Relaxed point defects in Hg2CdTe2Se (Cmc21)

Each is one defect in a periodic cell, named by the atoms that it adds and removes. Nearby atoms may have rearranged, and its site needn't be the most stable one. Unless it was free, the lattice is the bulk crystal's, which may come from another functional.

One interstitial Br atom (BrCd8Hg16Se8Te16, charge -1), loosely relaxed in r2SCAN+rVV10:
49
Lattice="0 -7.8 7.412 0 -7.8 -7.412 13.5337 0 0" pbc="T T T"
Br 4.606 -7.793 -5.079
Cd 6.757 -8.939 -3.933
Cd 0.014 -5.103 -3.924
Hg 2.17 -9.207 -3.724
Hg 11.295 -9.197 -3.707
Hg 8.983 -5.3 -3.702
Hg 4.612 -5.157 -3.635
Te 4.546 -10.481 -2.821
Se 13.488 -10.453 -2.817
Te 8.918 -10.369 -2.808
Te 2.182 -6.462 -2.79
Te 11.356 -6.513 -2.843
Se 6.835 -6.483 -2.726
Cd 13.433 -2.795 -0.308
Cd 0.041 -10.582 -0.176
Hg 9.109 -2.608 -0.173
Cd 6.649 -14.505 -0.088
Hg 4.533 -10.149 -0.058
Cd 6.82 -6.533 -0.109
Hg 11.329 -14.234 0.035
Hg 8.876 -10.384 0.028
Hg 11.342 -6.546 -0.021
Hg 2.141 -6.331 0.004
Hg 2.317 -14.275 0.058
Hg 4.585 -2.517 0.089
Se 6.987 -1.423 0.736
Te 4.568 -12.73 0.839
Te 11.316 -9.205 0.823
Te 2.041 -1.426 0.778
Te 8.921 -13.065 0.873
Se 0.034 -13.005 0.851
Te 2.14 -9.022 0.867
Se 6.772 -8.981 0.887
Te 4.552 -5.217 0.944
Te 9.067 -5.214 0.916
Se 13.446 -5.153 0.889
Te 11.356 -1.315 0.882
Cd 6.775 -8.962 3.53
Cd 13.52 -5.058 3.528
Hg 11.366 -9.086 3.627
Hg 2.174 -9.159 3.681
Hg 8.941 -5.243 3.738
Hg 4.564 -5.351 3.791
Se 13.495 -10.464 4.481
Te 9.032 -10.392 4.451
Te 4.553 -10.296 4.64
Se 6.787 -6.569 4.642
Te 2.146 -6.508 4.616
Te 11.322 -6.465 4.608

One interstitial Br atom (BrCd8Hg16Se8Te16, charge +1), loosely relaxed in r2SCAN+rVV10:
49
Lattice="0 -7.8 7.412 0 -7.8 -7.412 13.5337 0 0" pbc="T T T"
Hg 4.953 -5.364 -4.106
Cd 6.915 -8.907 -3.908
Cd 0.121 -4.979 -3.841
Hg 11.347 -9.092 -3.7
Hg 9.217 -5.162 -3.675
Hg 2.317 -9.273 -3.583
Te 2.453 -6.445 -3.075
Se 6.988 -6.48 -2.886
Se 0.042 -10.373 -2.794
Te 9.04 -10.373 -2.806
Te 11.504 -6.46 -2.766
Te 4.729 -10.253 -2.692
Te 3.591 -5.53 -0.655
Cd 6.328 -6.549 -0.299
Cd 6.954 -14.33 -0.153
Cd 13.448 -10.684 -0.192
Cd 0.159 -2.809 -0.133
Hg 4.779 -1.964 -0.068
Hg 11.282 -14.335 0.036
Hg 8.997 -10.222 0.01
Hg 11.1 -6.459 0.021
Hg 9.148 -2.658 -0.02
Hg 2.183 -14.242 0.061
Hg 4.669 -10.048 0.101
Te 4.621 -12.912 0.616
Hg 1.661 -6.901 0.744
Te 8.752 -5.279 0.806
Se 13.502 -13.059 0.935
Te 9.07 -12.879 0.929
Te 11.4 -9.1 0.913
Se 6.845 -8.853 0.923
Te 11.453 -1.378 0.91
Se 7.056 -1.135 0.881
Se 13.289 -5.156 1.005
Te 2.302 -1.328 0.965
Te 2.149 -9.514 1.129
Br 5.26 -4.461 1.617
Cd 6.815 -8.876 3.566
Hg 9.034 -5.199 3.588
Cd 13.498 -5.001 3.634
Hg 11.415 -9.104 3.726
Hg 2.389 -9.288 3.995
Hg 4.596 -5.231 4.327
Te 4.794 -10.472 4.622
Te 9.046 -10.308 4.588
Te 2.188 -6.515 4.59
Se 6.894 -6.481 4.625
Te 11.323 -6.453 4.632
Se 0.055 -10.399 4.665

One interstitial Br atom (BrCd8Hg16Se8Te16, atomic moments summing to 0.6 μB), loosely relaxed in r2SCAN+rVV10:
49
Lattice="0 -7.8 7.412 0 -7.8 -7.412 13.5337 0 0" pbc="T T T"
Br 4.708 -7.201 -5.143
Cd 6.693 -8.857 -4.011
Cd 0.062 -5.063 -3.961
Hg 2.182 -9.072 -3.769
Hg 11.251 -9.245 -3.69
Hg 9.032 -5.26 -3.708
Te 4.537 -10.406 -2.953
Se 13.53 -10.403 -2.86
Te 11.395 -6.529 -2.896
Te 8.85 -10.335 -2.812
Hg 4.718 -5.346 -2.838
Te 2.141 -6.462 -2.661
Se 7.002 -6.593 -2.54
Cd 13.494 -2.808 -0.281
Cd 6.543 -14.53 -0.227
Cd 0.044 -10.671 -0.242
Hg 4.557 -9.766 -0.237
Hg 9.108 -2.658 -0.151
Hg 2.231 -14.301 -0.144
Hg 11.307 -6.652 -0.107
Hg 8.944 -10.51 0.007
Hg 11.245 -14.284 0.118
Cd 6.908 -6.596 0.093
Hg 2.072 -6.381 0.177
Hg 4.612 -2.482 0.152
Te 4.453 -12.667 0.337
Se 6.948 -1.39 0.745
Se 13.523 -13.065 0.832
Te 11.341 -9.275 0.826
Te 2.13 -1.36 0.801
Te 8.814 -13.15 0.894
Te 2.12 -9.108 0.881
Se 6.817 -9.09 0.91
Te 4.549 -5.233 0.909
Se 13.377 -5.17 0.874
Te 11.361 -1.371 0.892
Te 9.139 -5.224 0.973
Cd 6.747 -9.037 3.545
Cd 13.48 -4.997 3.494
Hg 11.346 -8.999 3.62
Hg 2.168 -9.279 3.713
Hg 4.567 -5.406 3.748
Hg 8.992 -5.197 3.793
Te 2.118 -6.547 4.441
Se 13.455 -10.456 4.506
Te 9.037 -10.377 4.485
Se 6.801 -6.594 4.53
Te 4.552 -10.385 4.652
Te 11.343 -6.436 4.671
